Relaxed structures: Fm-3m Co2MnGa(110) on Fm-3m Au(110)

1 cell of Co2MnGa(110) on 2 of Au(110), with [1-10] along [001]; the film is strained by +2.7% and +2.7% in the plane and −3.0% along its normal. The learned potential PET-MAD placed the film on the substrate, for up to three pairs of terminations. DFT then relaxed up to 6 Å on each side of the interface, with the rest of the substrate held and the rest of the film rigid, and the same atoms of each slab alone.

The interface (16 Au, 12 Co, 6 Ga and 6 Mn atoms), relaxed in r2SCAN+rVV10:
40
Lattice="0 4.1116 0 -5.8147 0 0 0 0 35.84" pbc="T T F"
Au -4.355 2.052 6.996
Au -1.448 2.052 6.996
Au -5.81 4.108 8.255
Au -2.903 4.108 8.255
Au -4.357 2.054 9.839
Au -1.45 2.054 9.839
Au -5.813 0.001 11.253
Au -2.906 0.001 11.253
Au -4.369 2.059 12.716
Au -1.454 2.059 12.717
Au -2.917 0.006 14.146
Au -0.01 0.01 14.165
Au -4.388 2.076 15.646
Au -1.459 2.075 15.646
Au -2.926 0.1 17.005
Au -0.019 4.08 17.074
Mn -0.02 1.796 19.104
Co -4.305 3.811 19.119
Co -1.549 3.811 19.119
Ga -2.927 1.765 19.212
Co -4.394 1.778 21.118
Co -1.46 1.778 21.118
Ga -0.02 3.834 21.109
Mn -2.927 3.829 21.154
Ga -2.927 1.785 23.092
Mn -0.02 1.785 23.102
Co -4.393 3.842 23.097
Co -1.461 3.842 23.097
Co -4.381 1.788 25.069
Co -1.474 1.788 25.069
Mn -2.927 3.844 25.069
Ga -0.02 3.844 25.069
Ga -2.927 1.788 27.01
Mn -0.02 1.788 27.01
Co -4.381 3.844 27.01
Co -1.474 3.844 27.01
Co -4.381 1.788 28.951
Co -1.474 1.788 28.951
Mn -2.927 3.844 28.951
Ga -0.02 3.844 28.951

The strained slab of Fm-3m Co2MnGa(110) alone (12 Co, 6 Ga and 6 Mn atoms), relaxed in r2SCAN+rVV10:
24
Lattice="0 4.1116 0 -5.8147 0 0 0 0 23.04" pbc="T T F"
Co -4.343 3.848 6.533
Co -1.516 3.848 6.532
Ga -2.929 1.792 6.626
Mn -0.023 1.792 6.638
Mn -2.929 3.848 8.55
Ga -0.022 3.848 8.534
Co -4.383 1.792 8.573
Co -1.476 1.792 8.573
Ga -2.929 1.792 10.531
Mn -0.022 1.792 10.539
Co -4.4 3.848 10.528
Co -1.459 3.848 10.529
Co -4.383 1.792 12.49
Co -1.476 1.792 12.49
Mn -2.929 3.848 12.49
Ga -0.022 3.848 12.49
Ga -2.929 1.792 14.431
Mn -0.022 1.792 14.431
Co -4.383 3.848 14.431
Co -1.476 3.848 14.431
Co -4.383 1.792 16.372
Co -1.476 1.792 16.372
Mn -2.929 3.848 16.372
Ga -0.022 3.848 16.372
